Relaxed structures: Fm-3m CdF2(110) on P42/mnm SnO2(100)

3 cells of CdF2(110) on 4 of SnO2(100), with [1-1-2] along [001]; the film is strained by +2.0% and −2.7% in the plane and +0.4% along its normal. The learned potential PET-MAD placed the film on the substrate, for up to three pairs of terminations. DFT then relaxed up to 6 Å on each side of the interface, with the rest of the substrate held and the rest of the film rigid, and the same atoms of each slab alone.

The interface (30 Cd, 60 F, 64 O and 32 Sn atoms), relaxed in r2SCAN+rVV10:
186
Lattice="6.4097 0 0 0 9.5039 0 0 0 51.2" pbc="T T F"
O 3.204 1.725 6.802
O 6.409 1.725 6.802
O 3.204 6.477 6.802
O 6.409 6.477 6.802
Sn 1.601 2.321 7.837
Sn 4.806 2.321 7.837
Sn 1.601 7.073 7.837
Sn 4.806 7.073 7.837
O 0 3.425 8.696
O 3.205 3.425 8.696
O 0 8.177 8.696
O 3.205 8.177 8.696
O 1.601 0.973 9.354
O 4.806 0.973 9.354
O 1.601 5.725 9.354
O 4.806 5.725 9.354
Sn 3.203 0.005 10.238
Sn 6.408 0.005 10.238
Sn 3.203 4.757 10.238
Sn 6.408 4.757 10.238
O 1.601 3.822 11.146
O 4.806 3.822 11.146
O 1.601 8.574 11.146
O 4.806 8.574 11.146
O 0 1.451 11.698
O 3.205 1.451 11.698
O 0 6.203 11.698
O 3.205 6.203 11.698
Sn 1.602 2.376 12.61
Sn 4.807 2.376 12.61
Sn 1.602 7.128 12.61
Sn 4.807 7.128 12.61
O 0 3.3 13.534
O 3.205 3.3 13.534
O 0 8.052 13.534
O 3.205 8.052 13.534
O 1.602 0.923 14.063
O 4.807 0.923 14.063
O 1.602 5.676 14.063
O 4.807 5.676 14.063
Sn 0 0 14.986
Sn 3.205 0 14.986
Sn 0 4.752 14.986
Sn 3.205 4.752 14.986
O 1.602 3.828 15.91
O 4.807 3.828 15.91
O 1.602 8.58 15.91
O 4.807 8.58 15.91
O 0 1.452 16.439
O 3.205 1.452 16.439
O 0 6.204 16.439
O 3.205 6.204 16.439
Sn 1.602 2.376 17.362
Sn 4.807 2.376 17.362
Sn 1.602 7.128 17.362
Sn 4.807 7.128 17.362
O 0 3.3 18.286
O 3.205 3.3 18.286
O 0 8.052 18.286
O 3.205 8.052 18.286
O 1.602 0.923 18.815
O 4.807 0.923 18.815
O 1.602 5.676 18.815
O 4.807 5.676 18.815
Sn 0 0 19.738
Sn 3.205 0 19.738
Sn 0 4.752 19.738
Sn 3.205 4.752 19.738
O 1.605 3.831 20.648
O 4.804 3.84 20.659
O 1.595 8.582 20.668
O 4.815 8.572 20.653
O 3.214 1.441 21.213
O 6.406 1.468 21.18
O 0.005 6.195 21.2
O 3.199 6.207 21.171
Sn 1.6 2.394 22.103
Sn 4.811 2.402 22.117
Sn 1.6 7.12 22.116
Sn 4.811 7.101 22.092
O 3.229 8.07 22.945
O 0.005 3.351 22.987
O 3.194 3.302 23.054
O 6.392 8.045 23.071
O 1.582 0.975 23.566
O 4.867 1.001 23.611
O 1.622 5.728 23.591
O 4.751 5.696 23.58
Sn 3.221 0.022 24.302
Sn 6.377 4.757 24.459
Sn 3.193 4.738 24.568
Sn 0.036 9.422 24.597
O 4.808 3.835 25.431
O 1.762 8.666 25.399
O 1.553 3.991 25.508
O 4.694 8.876 25.562
F 6.246 6.241 25.855
F 0.243 1.337 26
F 3.254 6.014 26.258
Cd 5.051 2.351 27.029
F 3.107 1.305 27.078
Cd 3.168 8.445 27.145
Cd 1.225 5.28 27.285
F 1.566 7.299 28.011
F 0.301 3.406 28.079
F 6.005 1.017 28.825
Cd 1.946 2.127 28.888
F 4.288 7.666 28.909
F 4.121 3.017 28.993
F 6.269 5.97 29.136
Cd 0.032 8.378 29.136
F 2.235 4.641 29.16
Cd 4.273 5.292 29.211
F 2.102 9.437 29.174
Cd 5.294 2.069 30.87
F 1.022 2.835 30.86
F 3.196 1.352 30.981
F 5.315 4.401 31.035
Cd 1.041 5.249 30.998
F 3.23 6.164 31.014
F 1.055 7.595 30.996
Cd 3.171 8.501 30.961
F 5.325 9.197 30.985
F 6.367 1.304 32.867
Cd 2.103 2.104 32.868
F 4.248 2.908 32.866
F 2.094 4.472 32.867
Cd 4.239 5.272 32.868
F 6.385 6.075 32.866
F 4.231 7.64 32.867
Cd 6.376 8.44 32.868
F 2.112 9.243 32.866
F 3.162 1.304 34.777
Cd 5.308 2.104 34.778
F 1.043 2.908 34.776
F 5.299 4.472 34.777
Cd 1.035 5.272 34.778
F 3.18 6.075 34.776
F 1.026 7.64 34.777
Cd 3.171 8.44 34.778
F 5.316 9.243 34.776
F 6.367 1.304 36.687
Cd 2.103 2.104 36.688
F 4.248 2.908 36.686
F 2.094 4.472 36.687
Cd 4.239 5.272 36.688
F 6.385 6.075 36.686
F 4.231 7.64 36.687
Cd 6.376 8.44 36.688
F 2.112 9.243 36.686
F 3.162 1.304 38.597
Cd 5.308 2.104 38.597
F 1.043 2.908 38.596
F 5.299 4.472 38.597
Cd 1.035 5.272 38.597
F 3.18 6.075 38.596
F 1.026 7.64 38.597
Cd 3.171 8.44 38.597
F 5.316 9.243 38.596
F 6.368 1.31 40.504
Cd 2.104 2.105 40.471
F 4.251 2.903 40.503
F 2.095 4.478 40.504
Cd 4.241 5.273 40.471
F 6.388 6.071 40.503
F 4.231 7.646 40.504
Cd 6.377 8.441 40.471
F 2.115 9.239 40.503
F 3.178 1.282 42.361
F 1.036 2.928 42.361
F 5.314 4.45 42.361
F 3.172 6.096 42.361
F 1.041 7.618 42.361
F 5.309 9.264 42.361
Cd 5.312 2.104 42.488
Cd 1.038 5.272 42.488
Cd 3.175 8.44 42.488
Cd 2.109 2.106 44.159
Cd 4.245 5.274 44.159
Cd 6.382 8.442 44.159
F 0.026 1.282 44.347
F 4.191 2.927 44.343
F 2.163 4.45 44.347
F 6.328 6.095 44.343
F 4.3 7.618 44.347
F 2.055 9.263 44.343

The strained slab of Fm-3m CdF2(110) alone (30 Cd and 60 F atoms), relaxed in r2SCAN+rVV10:
90
Lattice="6.4097 0 0 0 9.5039 0 0 0 30.24" pbc="T T F"
F 3.231 1.31 6.521
F 0.985 2.952 6.521
F 5.369 4.477 6.524
F 3.121 6.12 6.522
F 1.095 7.646 6.522
F 5.257 9.29 6.522
Cd 5.313 2.131 6.699
Cd 1.04 5.299 6.697
Cd 3.177 8.468 6.697
Cd 2.107 2.131 8.379
Cd 4.244 5.3 8.38
Cd 6.379 8.468 8.38
F 6.382 1.309 8.49
F 4.242 2.956 8.489
F 2.109 4.477 8.489
F 6.38 6.122 8.487
F 4.244 7.645 8.488
F 2.106 9.29 8.488
F 3.164 1.336 10.344
F 1.048 2.93 10.345
F 5.3 4.503 10.345
F 3.184 6.097 10.345
F 1.026 7.671 10.345
F 5.32 9.267 10.346
Cd 5.31 2.133 10.381
Cd 1.037 5.3 10.381
Cd 3.173 8.468 10.381
F 6.368 1.332 12.255
Cd 2.104 2.132 12.256
F 4.249 2.936 12.254
F 2.095 4.5 12.255
Cd 4.24 5.3 12.256
F 6.385 6.104 12.254
F 4.231 7.668 12.255
Cd 6.377 8.468 12.256
F 2.112 9.271 12.254
F 3.163 1.332 14.165
Cd 5.308 2.132 14.166
F 1.044 2.936 14.164
F 5.3 4.5 14.165
Cd 1.035 5.3 14.166
F 3.181 6.104 14.164
F 1.026 7.668 14.165
Cd 3.172 8.468 14.166
F 5.317 9.271 14.164
F 6.368 1.332 16.075
Cd 2.104 2.132 16.076
F 4.249 2.936 16.074
F 2.095 4.5 16.075
Cd 4.24 5.3 16.076
F 6.385 6.104 16.074
F 4.231 7.668 16.075
Cd 6.377 8.468 16.076
F 2.112 9.271 16.074
F 3.163 1.332 17.985
Cd 5.308 2.132 17.986
F 1.044 2.936 17.983
F 5.3 4.5 17.985
Cd 1.035 5.3 17.986
F 3.181 6.104 17.983
F 1.026 7.668 17.985
Cd 3.172 8.468 17.986
F 5.317 9.271 17.983
F 6.368 1.337 19.892
Cd 2.105 2.133 19.859
F 4.252 2.931 19.891
F 2.095 4.505 19.892
Cd 4.242 5.301 19.859
F 6.388 6.099 19.891
F 4.232 7.673 19.892
Cd 6.378 8.469 19.859
F 2.115 9.267 19.891
F 3.178 1.31 21.749
F 1.036 2.956 21.749
F 5.315 4.478 21.749
F 3.173 6.124 21.749
F 1.042 7.646 21.749
F 5.309 9.292 21.749
Cd 5.312 2.132 21.876
Cd 1.039 5.3 21.876
Cd 3.176 8.468 21.876
Cd 2.11 2.134 23.547
Cd 4.246 5.302 23.547
Cd 6.383 8.47 23.547
F 0.027 1.31 23.735
F 4.192 2.955 23.731
F 2.164 4.478 23.735
F 6.329 6.123 23.731
F 4.3 7.646 23.735
F 2.056 9.291 23.731
